Relaxed structures from a DFT study of the reaction O-H* + Si(nPr)(OMe)3 → O-Si(OMe)3* + C3H8 (first ligand exchange) on amorphous SiO2 with 4.1 OH per nm²

They can include metastable forms and reference structures, such as a clean host or a free molecule. Learned potentials proposed many of the starting structures, and made any amorphous part.

A slab (C6H28O63Si30), relaxed in r2SCAN+rVV10 with the first 34 atoms held:
127
Lattice="12.0481 0 0 -0.1842 12.0409 0 0 0 27.5" pbc="T T F"
H 6.495 8.504 6
H 1.397 2.37 6.221
H 5.891 4.253 6.189
H 11.44 11.547 6.235
O 0.269 11.591 6.618
O 0.771 2.226 6.933
O 8.161 3.645 7.092
H 10.633 4.226 7.212
Si 6.606 3.958 7.436
Si 6.571 8.685 7.449
Si 0.771 0.764 7.654
O 7.192 10.182 7.743
H 2.94 4.14 7.884
Si 9.444 3.98 8.027
O 5.941 2.668 8.148
O 7.549 7.546 8.092
O 5.076 8.57 8.086
O 2.237 0.405 8.21
O 6.488 5.182 8.481
O 9.145 0.083 8.704
O 11.695 0.874 8.784
O 9.067 5.368 8.81
O 3.884 10.753 8.875
O 9.703 2.679 8.951
Si 7.654 6.183 8.968
Si 7.948 10.878 9
Si 3.326 0.06 9.347
Si 10.2 1.178 9.301
Si 4.285 9.267 9.312
O 8.806 9.659 9.647
O 2.968 8.441 9.835
O 6.863 11.426 10.101
O 5.329 9.28 10.562
O 2.308 11.819 10.685
Si 3.014 4.289 9.329
O 2.984 5.883 9.475
O 4.468 1.168 9.661
Si 5.366 2.516 9.671
O 4.388 3.753 9.988
O 1.812 3.552 10.133
O 7.319 6.411 10.537
Si 2.837 7.024 10.577
O 6.521 2.618 10.82
O 10.353 1.093 10.901
Si 9.196 9.469 11.216
O 1.391 6.809 11.286
O 11.726 3.281 11.527
O 10.683 9.983 11.511
Si 1.292 3.302 11.648
O 4.126 7.029 11.577
O 8.999 7.954 11.706
Si 7.112 11.492 11.705
O 9.041 3.188 11.751
Si 10.449 2.37 11.901
Si 4.961 8.397 11.908
O 7.976 0.861 12.034
Si 7.617 2.434 12.007
Si 7.655 7.078 11.964
Si 2.006 0.274 12.142
O 8.175 10.356 12.101
O 1.935 1.911 12.227
O 0.335 11.767 12.378
O 6.405 7.992 12.486
O 1.695 4.575 12.6
Si 1.175 6.119 12.745
O 5.869 11.342 12.732
Si 11.424 10.56 12.825
O 3.978 9.257 12.852
O 7.943 6.058 13.178
O 2.766 11.621 13.269
O 10.717 1.846 13.394
O 11.726 6.108 13.38
O 0.224 9.303 13.388
O 7.169 2.756 13.528
H 4.421 4.165 13.534
O 1.971 7.167 13.716
O 10.365 11.221 13.882
Si 3.376 10.274 13.955
H 4.233 5.758 14.274
C 4.669 4.765 14.414
H 5.753 4.871 14.441
Si 1.177 8.441 14.383
Si 5.962 11.299 14.382
Si 10.349 0.701 14.476
H 8.042 10.483 14.593
Si 8.247 6.501 14.729
O 9.721 7.206 14.738
O 8.794 0.948 14.845
H 2.342 3.305 14.796
Si 7.432 1.859 14.884
Si 11.199 6.583 14.867
O 2.295 9.491 14.886
O 7.139 10.284 14.87
O 4.577 10.699 14.935
O 6.257 0.748 14.964
H 7.059 8.399 15.115
O 7.126 7.461 15.351
O 0.174 7.726 15.444
H 2.141 4.9 15.487
O 11.345 0.817 15.735
C 2.619 3.925 15.657
C 4.143 4.114 15.687
O 8.336 5.163 15.655
H 3.433 1.096 15.798
H 4.634 3.148 15.839
H 9.256 5.002 15.94
O 11.038 5.327 15.874
H 11.663 1.691 16.017
H 7.576 3.733 16.047
H 1.853 0.313 16.082
H 11.679 4.627 16.119
O 7.361 2.786 16.183
H 4.422 4.729 16.549
C 2.757 0.702 16.56
O 0.238 3.205 16.923
H 3.077 11.931 17.081
Si 1.894 3.199 17.19
O 2.427 1.703 17.523
H 10.371 2.945 17.634
C 11.38 3.027 18.038
O 2.081 4.077 18.54
H 11.626 2.111 18.577
H 11.447 3.883 18.708
H 3.942 4.787 19.111
H 3.675 3.05 19.401
C 3.208 4.036 19.409
H 2.864 4.261 20.418

A slab (C6H28O63Si30), relaxed in r2SCAN+rVV10 with the first 34 atoms held:
127
Lattice="12.0481 0 0 -0.1842 12.0409 0 0 0 27.5" pbc="T T F"
H 6.495 8.504 6
H 1.397 2.37 6.221
H 5.891 4.253 6.189
H 11.44 11.547 6.235
O 0.269 11.591 6.618
O 0.771 2.226 6.933
O 8.161 3.645 7.092
H 10.633 4.226 7.212
Si 6.606 3.958 7.436
Si 6.571 8.685 7.449
Si 0.771 0.764 7.654
O 7.192 10.182 7.743
H 2.94 4.14 7.884
Si 9.444 3.98 8.027
O 5.941 2.668 8.148
O 7.549 7.546 8.092
O 5.076 8.57 8.086
O 2.237 0.405 8.21
O 6.488 5.182 8.481
O 9.145 0.083 8.704
O 11.695 0.874 8.784
O 9.067 5.368 8.81
O 3.884 10.753 8.875
O 9.703 2.679 8.951
Si 7.654 6.183 8.968
Si 7.948 10.878 9
Si 3.326 0.06 9.347
Si 10.2 1.178 9.301
Si 4.285 9.267 9.312
O 8.806 9.659 9.647
O 2.968 8.441 9.835
O 6.863 11.426 10.101
O 5.329 9.28 10.562
O 2.308 11.819 10.685
Si 3.019 4.296 9.33
O 2.995 5.889 9.485
O 4.469 1.166 9.661
Si 5.37 2.514 9.675
O 4.39 3.751 9.988
O 1.809 3.583 10.141
O 7.311 6.413 10.535
Si 2.836 7.03 10.584
O 6.515 2.61 10.84
O 10.342 1.072 10.899
Si 9.197 9.459 11.211
O 1.387 6.828 11.288
O 11.708 3.259 11.499
O 10.69 9.969 11.476
Si 1.268 3.312 11.643
O 4.116 7.042 11.594
O 9.044 3.173 11.744
O 8.997 7.945 11.708
Si 7.114 11.482 11.705
Si 10.444 2.346 11.903
Si 4.959 8.408 11.914
O 7.98 0.847 12.042
Si 7.626 2.42 12.018
Si 7.65 7.074 11.964
Si 1.998 0.293 12.134
O 8.175 10.342 12.099
O 1.932 1.929 12.214
O 0.321 11.796 12.343
O 6.402 7.99 12.492
O 1.598 4.593 12.615
Si 1.12 6.151 12.743
O 5.873 11.332 12.735
Si 11.432 10.568 12.778
O 3.979 9.277 12.856
H 3.901 4.845 13.206
O 7.929 6.038 13.169
H 4.69 3.274 13.337
O 11.662 6.211 13.349
O 0.28 9.331 13.313
O 2.748 11.64 13.271
O 10.726 1.829 13.396
O 7.232 2.734 13.556
H 5.574 4.747 13.742
O 1.942 7.157 13.742
C 4.599 4.26 13.799
O 10.354 11.195 13.83
Si 3.372 10.299 13.955
Si 1.176 8.476 14.358
Si 5.97 11.282 14.386
Si 10.385 0.664 14.473
H 2.149 3.488 14.612
H 8.02 10.39 14.56
Si 8.231 6.455 14.725
O 9.663 7.239 14.738
O 8.839 0.921 14.881
Si 7.479 1.828 14.906
Si 11.164 6.673 14.852
O 2.301 9.5 14.886
O 7.118 10.232 14.867
O 4.567 10.724 14.94
O 6.297 0.724 14.975
H 6.978 8.285 15.146
H 3.141 2.196 15.237
C 4.125 4.138 15.242
C 2.876 3.248 15.393
O 7.066 7.346 15.375
O 0.123 7.837 15.418
H 3.929 5.145 15.627
O 8.408 5.104 15.621
O 11.403 0.688 15.705
H 4.928 3.731 15.863
H 9.323 4.983 15.934
O 11.135 5.42 15.879
H 11.887 1.467 16.038
H 7.638 3.686 16.073
O 7.376 2.752 16.208
H 11.963 5.237 16.389
H 2.591 6.681 16.761
Si 2.041 3.512 17.008
O 0.714 2.54 17.102
O 1.392 5.026 17.151
H 4.069 1.68 17.563
C 2.086 6.198 17.599
H 1.35 6.885 18.012
H 11.253 3.445 18.215
H 11.314 1.667 18.259
C 11.912 2.576 18.26
H 5.06 2.962 18.279
O 3.029 3.354 18.289
C 4.112 2.427 18.361
H 2.816 5.932 18.363
H 0.461 2.62 19.173
H 4.067 1.916 19.323

A slab (C6H28O63Si30), relaxed in r2SCAN+rVV10 with the first 34 atoms held:
127
Lattice="12.0481 0 0 -0.1842 12.0409 0 0 0 27.5" pbc="T T F"
H 6.495 8.504 6
H 1.397 2.37 6.221
H 5.891 4.253 6.189
H 11.44 11.547 6.235
O 0.269 11.591 6.618
O 0.771 2.226 6.933
O 8.161 3.645 7.092
H 10.633 4.226 7.212
Si 6.606 3.958 7.436
Si 6.571 8.685 7.449
Si 0.771 0.764 7.654
O 7.192 10.182 7.743
H 2.94 4.14 7.884
Si 9.444 3.98 8.027
O 5.941 2.668 8.148
O 7.549 7.546 8.092
O 5.076 8.57 8.086
O 2.237 0.405 8.21
O 6.488 5.182 8.481
O 9.145 0.083 8.704
O 11.695 0.874 8.784
O 9.067 5.368 8.81
O 3.884 10.753 8.875
O 9.703 2.679 8.951
Si 7.654 6.183 8.968
Si 7.948 10.878 9
Si 3.326 0.06 9.347
Si 10.2 1.178 9.301
Si 4.285 9.267 9.312
O 8.806 9.659 9.647
O 2.968 8.441 9.835
O 6.863 11.426 10.101
O 5.329 9.28 10.562
O 2.308 11.819 10.685
Si 3.014 4.294 9.328
O 3.011 5.889 9.461
O 4.471 1.164 9.661
Si 5.365 2.515 9.668
O 4.383 3.746 9.991
O 1.803 3.579 10.137
O 7.32 6.42 10.535
Si 2.845 7.019 10.572
O 6.532 2.622 10.802
O 10.345 1.093 10.903
Si 9.195 9.475 11.217
O 1.403 6.784 11.275
O 11.728 3.27 11.542
O 10.676 10.009 11.51
O 4.132 7.028 11.576
Si 1.295 3.312 11.655
O 9 7.961 11.714
Si 7.105 11.493 11.705
O 9.042 3.179 11.784
Si 10.452 2.36 11.918
Si 4.963 8.398 11.908
O 7.96 0.864 12.045
Si 7.606 2.438 12.008
Si 7.658 7.079 11.966
Si 2.011 0.286 12.138
O 8.174 10.362 12.105
O 1.955 1.92 12.214
O 0.334 11.796 12.383
O 6.406 7.989 12.494
O 1.7 4.574 12.616
O 5.861 11.325 12.725
Si 1.187 6.122 12.752
Si 11.419 10.589 12.821
O 3.975 9.257 12.851
O 7.943 6.038 13.161
O 2.767 11.626 13.265
O 10.733 1.826 13.407
O 11.732 6.14 13.364
O 0.225 9.336 13.377
O 7.101 2.774 13.508
O 1.976 7.206 13.687
H 4.12 4.267 13.816
O 10.371 11.245 13.897
Si 3.374 10.278 13.952
H 4.294 5.922 14.443
Si 1.174 8.46 14.365
Si 5.956 11.284 14.376
Si 10.291 0.718 14.497
H 8.017 10.407 14.504
C 4.123 4.882 14.721
Si 8.275 6.429 14.72
O 9.72 7.185 14.729
O 8.744 1.01 14.829
O 6.221 0.739 14.944
Si 7.359 1.885 14.874
Si 11.214 6.594 14.862
O 2.285 9.509 14.883
O 7.133 10.271 14.864
O 4.573 10.686 14.937
H 1.884 1.956 14.956
H 7.03 8.27 15.153
H 3.593 1.783 15.282
H 4.937 4.55 15.374
O 2.857 4.8 15.381
O 7.126 7.335 15.384
O 0.166 7.764 15.429
O 8.426 5.067 15.598
C 2.621 1.934 15.77
O 11.123 0.907 15.871
H 9.348 4.918 15.887
O 11.119 5.333 15.863
H 11.997 0.52 15.954
H 7.559 3.716 16.073
H 1.97 11.892 16.114
O 7.212 2.805 16.168
H 11.925 4.861 16.205
Si 2.568 3.638 16.486
C 2.346 0.751 16.713
O 1.035 4.044 16.979
H 4.417 0.282 17.111
H 1.437 0.933 17.299
C 3.497 0.46 17.669
H 4.407 5.64 17.741
O 3.584 3.727 17.753
H 11.829 2.654 17.871
C 0.438 3.478 18.152
H 3.674 1.303 18.337
H 3.104 11.615 18.271
C 3.876 4.958 18.41
H 11.9 4.255 18.644
H 1.205 3.121 18.843
H 2.961 5.448 18.758
H 4.511 4.737 19.267

A slab (C6H28O63Si30), relaxed in r2SCAN+rVV10 with the first 34 atoms held:
127
Lattice="12.0481 0 0 -0.1842 12.0409 0 0 0 27.5" pbc="T T F"
H 6.495 8.504 6
H 1.397 2.37 6.221
H 5.891 4.253 6.189
H 11.44 11.547 6.236
O 0.269 11.59 6.618
O 0.771 2.226 6.933
O 8.161 3.645 7.092
H 10.634 4.226 7.212
Si 6.606 3.958 7.436
Si 6.571 8.685 7.449
Si 0.771 0.764 7.654
O 7.192 10.182 7.744
H 2.94 4.14 7.884
Si 9.444 3.98 8.027
O 5.941 2.668 8.148
O 7.549 7.546 8.092
O 5.076 8.57 8.086
O 2.237 0.405 8.21
O 6.488 5.182 8.481
O 9.145 0.083 8.704
O 11.695 0.874 8.784
O 9.067 5.368 8.81
O 3.884 10.753 8.875
O 9.703 2.679 8.951
Si 7.654 6.183 8.968
Si 7.948 10.878 9
Si 3.326 0.06 9.346
Si 10.2 1.178 9.301
Si 4.285 9.267 9.312
O 8.806 9.659 9.647
O 2.968 8.441 9.835
O 6.863 11.426 10.101
O 5.329 9.28 10.562
O 2.308 11.819 10.685
Si 3.009 4.284 9.329
O 2.976 5.878 9.48
O 4.469 1.166 9.661
Si 5.364 2.516 9.67
O 4.385 3.752 9.988
O 1.808 3.536 10.123
O 7.318 6.414 10.536
Si 2.834 7.024 10.577
O 6.522 2.619 10.816
O 10.348 1.093 10.901
Si 9.194 9.469 11.216
O 1.387 6.825 11.284
O 11.725 3.279 11.529
O 10.68 9.985 11.513
Si 1.293 3.299 11.643
O 4.124 7.027 11.577
O 8.996 7.955 11.711
Si 7.108 11.491 11.705
O 9.037 3.185 11.763
Si 10.448 2.369 11.904
Si 4.958 8.397 11.908
O 7.967 0.861 12.044
Si 7.61 2.434 12.01
Si 7.653 7.078 11.965
Si 2.003 0.275 12.142
O 8.173 10.356 12.102
O 1.936 1.91 12.225
O 0.332 11.768 12.379
O 6.401 7.988 12.49
O 1.707 4.584 12.57
Si 1.177 6.118 12.737
O 5.863 11.33 12.728
O 3.97 9.258 12.848
Si 11.418 10.565 12.829
O 7.94 6.048 13.171
O 2.761 11.622 13.272
O 10.722 1.846 13.396
O 11.723 6.112 13.358
O 0.217 9.306 13.391
O 7.14 2.761 13.525
O 1.971 7.164 13.712
O 10.351 11.227 13.88
Si 3.371 10.274 13.956
H 3.928 3.188 14.138
H 3.853 4.961 14.252
Si 1.174 8.437 14.376
Si 5.959 11.283 14.378
Si 10.34 0.707 14.48
H 8.031 10.438 14.548
Si 8.254 6.465 14.726
O 9.722 7.183 14.744
O 8.788 0.979 14.849
C 3.75 4.031 14.81
Si 7.408 1.861 14.882
Si 11.206 6.572 14.851
O 2.29 9.485 14.883
O 7.135 10.265 14.862
O 4.574 10.688 14.936
O 6.252 0.732 14.957
H 7.043 8.342 15.129
O 2.419 3.968 15.337
O 7.125 7.405 15.366
O 0.17 7.722 15.437
H 4.501 4.014 15.607
O 8.365 5.116 15.634
O 11.33 0.818 15.745
O 11.083 5.302 15.849
H 2.399 0.901 15.852
H 9.286 4.952 15.91
H 11.717 1.683 15.968
H 11.751 4.592 15.956
H 7.555 3.719 16.06
O 7.285 2.785 16.179
H 3.855 1.48 16.632
C 2.764 1.426 16.744
Si 2.111 3.148 16.71
O 0.431 3.183 16.719
H 2.612 10.691 17.191
H 3.322 5.851 17.57
H 10.737 2.87 17.768
H 1.568 5.725 17.805
C 2.413 0.623 18.006
C 11.768 3.156 17.977
O 2.647 3.939 18.027
C 2.918 11.306 18.04
H 4.002 11.421 17.988
H 1.328 0.476 18.051
C 2.54 5.357 18.151
H 11.787 4.144 18.436
H 0.163 2.43 18.658
H 2.691 1.199 18.893
H 2.677 10.762 18.955
H 2.66 5.614 19.202

A slab (C3H20O63Si30), relaxed in r2SCAN+rVV10 with the first 34 atoms held:
116
Lattice="12.0481 0 0 -0.1842 12.0409 0 0 0 27.5" pbc="T T F"
H 6.495 8.504 6
H 1.397 2.37 6.221
H 5.891 4.253 6.189
H 11.44 11.547 6.235
O 0.269 11.591 6.618
O 0.771 2.226 6.933
O 8.161 3.645 7.092
H 10.633 4.226 7.212
Si 6.606 3.958 7.436
Si 6.571 8.685 7.449
Si 0.771 0.764 7.654
O 7.192 10.182 7.743
H 2.94 4.14 7.884
Si 9.444 3.98 8.027
O 5.941 2.668 8.148
O 7.549 7.546 8.092
O 5.076 8.57 8.086
O 2.237 0.405 8.21
O 6.488 5.182 8.481
O 9.145 0.083 8.704
O 11.695 0.874 8.784
O 9.067 5.368 8.81
O 3.884 10.753 8.875
O 9.703 2.679 8.951
Si 7.654 6.183 8.968
Si 7.948 10.878 9
Si 3.326 0.06 9.347
Si 10.2 1.178 9.301
Si 4.285 9.267 9.312
O 8.806 9.659 9.647
O 2.968 8.441 9.835
O 6.863 11.426 10.101
O 5.329 9.28 10.562
O 2.308 11.819 10.685
Si 3.016 4.303 9.327
O 3.028 5.899 9.454
O 4.473 1.162 9.659
Si 5.364 2.514 9.669
O 4.379 3.744 9.988
O 1.795 3.623 10.15
O 7.322 6.418 10.536
Si 2.855 7.02 10.573
O 6.523 2.623 10.815
O 10.355 1.099 10.901
Si 9.198 9.474 11.215
O 1.415 6.774 11.283
O 10.686 9.998 11.497
O 11.732 3.285 11.555
O 4.136 7.032 11.582
Si 1.3 3.318 11.664
O 9.005 7.96 11.71
Si 7.111 11.495 11.705
O 9.042 3.19 11.759
Si 10.451 2.373 11.906
Si 4.967 8.402 11.911
O 7.974 0.866 12.032
Si 7.614 2.438 12.006
Si 7.66 7.083 11.964
Si 2.011 0.289 12.139
O 8.18 10.363 12.104
O 1.969 1.921 12.175
O 0.335 11.792 12.375
O 6.414 8.002 12.487
O 1.707 4.565 12.654
O 5.869 11.341 12.732
Si 1.189 6.114 12.754
Si 11.435 10.574 12.806
O 3.983 9.262 12.857
O 7.942 6.055 13.171
O 2.771 11.628 13.262
O 10.704 1.836 13.399
O 11.73 6.125 13.367
O 0.242 9.316 13.355
O 7.153 2.76 13.524
O 1.977 7.173 13.717
O 10.374 11.219 13.876
Si 3.374 10.285 13.952
H 3.219 2.696 14.352
Si 1.179 8.452 14.365
Si 5.953 11.299 14.383
Si 10.313 0.692 14.464
H 8.015 10.434 14.529
Si 8.248 6.486 14.725
O 9.716 7.208 14.731
O 8.765 0.933 14.834
Si 7.411 1.861 14.881
Si 11.2 6.599 14.852
O 2.289 9.502 14.88
O 7.125 10.277 14.868
O 4.565 10.708 14.942
O 6.239 0.749 14.962
O 1.513 1.87 15.124
H 7.042 8.371 15.122
C 2.836 2.386 15.322
O 7.122 7.433 15.356
O 0.16 7.76 15.424
O 8.358 5.145 15.641
H 3.49 1.616 15.736
O 11.241 0.861 15.768
H 9.278 4.992 15.928
O 11.067 5.351 15.87
H 2.824 3.25 15.991
H 7.578 3.727 16.049
H 11.676 4.606 16.044
O 7.352 2.782 16.181
Si 0.479 1.659 16.348
O 0.048 3.133 16.916
H 2.243 11.461 16.905
H 0.559 10.907 17.083
C 1.34 11.539 17.515
O 1.091 0.855 17.608
H 10.272 2.871 17.895
C 11.28 3.241 18.098
H 11.231 4.293 18.368
H 1.562 11.19 18.521
H 11.726 2.671 18.913

A slab (C3H20O63Si30), relaxed in r2SCAN+rVV10 with the first 34 atoms held:
116
Lattice="12.0481 0 0 -0.1842 12.0409 0 0 0 27.5" pbc="T T F"
H 6.495 8.504 6
H 1.397 2.37 6.221
H 5.891 4.253 6.189
H 11.44 11.547 6.235
O 0.269 11.591 6.618
O 0.771 2.226 6.933
O 8.161 3.645 7.092
H 10.633 4.226 7.212
Si 6.606 3.958 7.436
Si 6.571 8.685 7.449
Si 0.771 0.764 7.654
O 7.192 10.182 7.743
H 2.94 4.14 7.884
Si 9.444 3.98 8.027
O 5.941 2.668 8.148
O 7.549 7.546 8.092
O 5.076 8.57 8.086
O 2.237 0.405 8.21
O 6.488 5.182 8.481
O 9.145 0.083 8.704
O 11.695 0.874 8.784
O 9.067 5.368 8.81
O 3.884 10.753 8.875
O 9.703 2.679 8.951
Si 7.654 6.183 8.968
Si 7.948 10.878 9
Si 3.326 0.06 9.347
Si 10.2 1.178 9.301
Si 4.285 9.267 9.312
O 8.806 9.659 9.647
O 2.968 8.441 9.835
O 6.863 11.426 10.101
O 5.329 9.28 10.562
O 2.308 11.819 10.685
Si 3.016 4.303 9.328
O 3.031 5.899 9.454
O 4.473 1.162 9.659
Si 5.364 2.514 9.669
O 4.378 3.742 9.991
O 1.795 3.624 10.149
O 7.322 6.418 10.536
Si 2.855 7.02 10.572
O 6.523 2.621 10.815
O 10.356 1.1 10.901
Si 9.197 9.474 11.215
O 1.414 6.773 11.279
O 10.683 10 11.501
O 11.732 3.287 11.553
O 4.135 7.033 11.582
Si 1.3 3.319 11.664
O 9.004 7.96 11.71
Si 7.11 11.496 11.705
O 9.041 3.191 11.756
Si 10.451 2.375 11.904
Si 4.966 8.403 11.912
O 7.975 0.865 12.035
Si 7.615 2.438 12.006
Si 7.659 7.083 11.964
Si 2.01 0.29 12.139
O 8.178 10.362 12.104
O 1.968 1.921 12.171
O 0.335 11.792 12.376
O 6.413 8.002 12.487
O 1.707 4.567 12.654
O 5.868 11.343 12.731
Si 1.188 6.115 12.751
Si 11.432 10.576 12.81
O 3.983 9.265 12.856
O 7.941 6.056 13.171
O 2.77 11.631 13.262
O 10.703 1.841 13.397
O 11.729 6.127 13.364
O 0.237 9.318 13.361
O 7.155 2.761 13.524
O 1.975 7.176 13.713
O 10.373 11.225 13.88
Si 3.374 10.286 13.951
H 3.332 2.41 14.321
Si 1.178 8.452 14.365
Si 5.953 11.3 14.383
Si 10.316 0.699 14.465
H 8.017 10.442 14.538
Si 8.249 6.486 14.725
O 9.717 7.208 14.73
O 8.769 0.94 14.841
Si 7.411 1.864 14.882
Si 11.2 6.598 14.851
O 2.288 9.503 14.879
O 7.126 10.28 14.868
O 4.566 10.709 14.941
O 6.241 0.751 14.961
O 1.514 1.895 15.105
H 7.04 8.367 15.121
C 2.834 2.422 15.288
O 7.123 7.431 15.358
O 0.162 7.756 15.425
O 8.361 5.144 15.64
H 2.791 3.451 15.653
O 11.251 0.874 15.764
H 9.283 4.991 15.923
O 11.064 5.347 15.865
H 3.405 1.812 15.992
H 11.673 4.603 16.05
H 7.578 3.729 16.051
O 7.345 2.786 16.181
Si 0.491 1.675 16.337
O 0.057 3.145 16.916
H 2.288 11.477 16.917
H 0.599 10.925 17.029
C 1.364 11.552 17.495
O 1.117 0.868 17.587
H 10.307 2.836 17.932
C 11.306 3.241 18.11
H 11.228 4.295 18.368
H 1.55 11.191 18.505
H 11.785 2.697 18.924

A slab (C3H20O63Si30), relaxed in r2SCAN+rVV10 with the first 34 atoms held:
116
Lattice="12.0481 0 0 -0.1842 12.0409 0 0 0 27.5" pbc="T T F"
H 6.495 8.504 6
H 1.397 2.37 6.221
H 5.891 4.253 6.189
H 11.44 11.547 6.235
O 0.269 11.591 6.618
O 0.771 2.226 6.933
O 8.161 3.645 7.092
H 10.633 4.226 7.212
Si 6.606 3.958 7.436
Si 6.571 8.685 7.449
Si 0.771 0.764 7.654
O 7.192 10.182 7.743
H 2.94 4.14 7.884
Si 9.444 3.98 8.027
O 5.941 2.668 8.148
O 7.549 7.546 8.092
O 5.076 8.57 8.086
O 2.237 0.405 8.21
O 6.488 5.182 8.481
O 9.145 0.083 8.704
O 11.695 0.874 8.784
O 9.067 5.368 8.81
O 3.884 10.753 8.875
O 9.703 2.679 8.951
Si 7.654 6.183 8.968
Si 7.948 10.878 9
Si 3.326 0.06 9.347
Si 10.2 1.178 9.301
Si 4.285 9.267 9.312
O 8.806 9.659 9.647
O 2.968 8.441 9.835
O 6.863 11.426 10.101
O 5.329 9.28 10.562
O 2.308 11.819 10.685
Si 3.016 4.303 9.326
O 3.031 5.899 9.453
O 4.473 1.162 9.659
Si 5.363 2.514 9.669
O 4.377 3.742 9.99
O 1.793 3.621 10.143
O 7.322 6.418 10.537
Si 2.855 7.02 10.571
O 6.522 2.622 10.814
O 10.355 1.101 10.901
Si 9.198 9.475 11.216
O 1.412 6.773 11.274
O 11.729 3.289 11.55
O 10.684 10.001 11.503
O 4.134 7.032 11.582
Si 1.298 3.318 11.657
O 9.004 7.961 11.711
Si 7.111 11.495 11.705
O 9.038 3.191 11.755
Si 10.448 2.377 11.903
Si 4.965 8.403 11.912
O 7.972 0.866 12.035
Si 7.612 2.438 12.005
Si 7.66 7.083 11.965
Si 2.011 0.288 12.14
O 8.179 10.363 12.103
O 1.964 1.921 12.171
O 0.338 11.786 12.382
O 6.412 7.999 12.489
O 1.71 4.566 12.646
Si 1.189 6.115 12.746
O 5.868 11.34 12.731
Si 11.429 10.575 12.816
O 3.982 9.263 12.858
O 7.944 6.054 13.171
O 2.775 11.629 13.261
O 10.701 1.845 13.396
O 11.731 6.117 13.361
O 0.222 9.313 13.376
O 7.149 2.763 13.522
O 1.973 7.179 13.706
O 10.367 11.231 13.878
Si 3.371 10.284 13.955
H 3.059 3.011 14.365
Si 1.174 8.45 14.372
Si 5.953 11.295 14.382
Si 10.309 0.704 14.464
H 8.02 10.442 14.548
Si 8.255 6.474 14.726
O 9.725 7.188 14.738
O 8.762 0.946 14.839
Si 7.403 1.864 14.879
Si 11.209 6.58 14.851
O 2.285 9.501 14.88
O 7.126 10.277 14.87
O 4.566 10.706 14.942
O 6.236 0.747 14.958
O 1.54 1.853 15.109
H 7.042 8.353 15.123
C 2.852 2.41 15.248
H 3.59 1.61 15.318
O 7.132 7.419 15.367
O 0.17 7.733 15.43
O 8.365 5.128 15.637
O 11.234 0.888 15.768
H 9.288 4.966 15.912
O 11.078 5.315 15.855
H 11.712 4.592 16.031
H 2.924 3.051 16.131
H 7.57 3.726 16.051
O 7.325 2.785 16.18
Si 0.511 1.614 16.329
O 0.142 3.106 16.927
O 1.047 0.663 17.521
H 3.117 0.651 17.691
H 10.311 2.926 17.817
C 11.334 3.206 18.079
C 2.229 0.896 18.277
H 11.352 4.239 18.417
H 2.295 1.937 18.609
H 11.692 2.553 18.877
H 2.197 0.249 19.154

A slab (C3H20O63Si30), relaxed in r2SCAN+rVV10 with the first 34 atoms held:
116
Lattice="12.0481 0 0 -0.1842 12.0409 0 0 0 27.5" pbc="T T F"
H 6.495 8.504 6
H 1.397 2.37 6.221
H 5.891 4.253 6.189
H 11.44 11.547 6.236
O 0.269 11.59 6.618
O 0.771 2.226 6.933
O 8.161 3.645 7.092
H 10.634 4.226 7.212
Si 6.606 3.958 7.436
Si 6.571 8.685 7.449
Si 0.771 0.764 7.654
O 7.192 10.182 7.744
H 2.94 4.14 7.884
Si 9.444 3.98 8.027
O 5.941 2.668 8.148
O 7.549 7.546 8.092
O 5.076 8.57 8.086
O 2.237 0.405 8.21
O 6.488 5.182 8.481
O 9.145 0.083 8.704
O 11.695 0.874 8.784
O 9.067 5.368 8.81
O 3.884 10.753 8.875
O 9.703 2.679 8.951
Si 7.654 6.183 8.968
Si 7.948 10.878 9
Si 3.326 0.06 9.346
Si 10.2 1.178 9.301
Si 4.285 9.267 9.312
O 8.806 9.659 9.647
O 2.968 8.441 9.835
O 6.863 11.426 10.101
O 5.329 9.28 10.562
O 2.308 11.819 10.685
Si 3.016 4.302 9.328
O 3.029 5.899 9.454
O 4.473 1.162 9.66
Si 5.365 2.514 9.67
O 4.38 3.743 9.99
O 1.797 3.622 10.151
O 7.322 6.418 10.536
Si 2.855 7.02 10.572
O 6.524 2.622 10.815
O 10.357 1.1 10.901
Si 9.197 9.474 11.215
O 1.414 6.773 11.28
O 10.684 9.998 11.5
O 11.734 3.285 11.556
O 4.135 7.032 11.582
Si 1.303 3.318 11.666
O 9.005 7.96 11.71
Si 7.111 11.495 11.705
O 9.043 3.19 11.757
Si 10.452 2.374 11.905
Si 4.966 8.402 11.912
O 7.975 0.865 12.033
Si 7.616 2.438 12.005
Si 7.66 7.083 11.964
Si 2.01 0.288 12.139
O 8.178 10.362 12.103
O 1.97 1.92 12.176
O 0.334 11.791 12.376
O 6.413 8.001 12.487
O 1.708 4.567 12.655
O 5.868 11.343 12.732
Si 1.189 6.115 12.752
Si 11.432 10.575 12.809
O 3.983 9.262 12.857
O 7.942 6.055 13.171
O 2.77 11.627 13.261
O 10.703 1.839 13.399
O 11.73 6.125 13.365
O 0.238 9.317 13.361
O 7.156 2.761 13.524
O 1.976 7.176 13.713
O 10.373 11.222 13.879
Si 3.374 10.284 13.952
H 3.438 2.118 14.445
Si 1.178 8.452 14.366
Si 5.953 11.3 14.384
Si 10.315 0.696 14.466
H 8.019 10.446 14.55
Si 8.249 6.486 14.724
O 9.717 7.208 14.73
O 8.767 0.936 14.839
Si 7.412 1.863 14.882
Si 11.2 6.597 14.851
O 2.288 9.502 14.881
O 7.125 10.28 14.87
O 4.566 10.708 14.941
O 6.24 0.751 14.96
O 1.518 1.87 15.117
H 7.04 8.368 15.12
C 2.834 2.408 15.303
H 2.791 3.498 15.357
O 7.123 7.432 15.358
O 0.162 7.755 15.425
O 8.36 5.144 15.641
O 11.247 0.868 15.767
H 9.282 4.99 15.923
O 11.064 5.346 15.866
H 11.672 4.601 16.048
H 7.578 3.729 16.051
H 3.297 2.016 16.211
O 7.347 2.785 16.181
Si 0.486 1.667 16.343
O 0.053 3.141 16.914
H 2.292 11.489 16.935
H 0.607 10.922 17.029
C 1.363 11.552 17.506
O 1.102 0.864 17.601
H 10.309 2.825 17.94
C 11.304 3.243 18.11
H 11.215 4.3 18.355
H 1.541 11.187 18.516
H 11.792 2.715 18.929
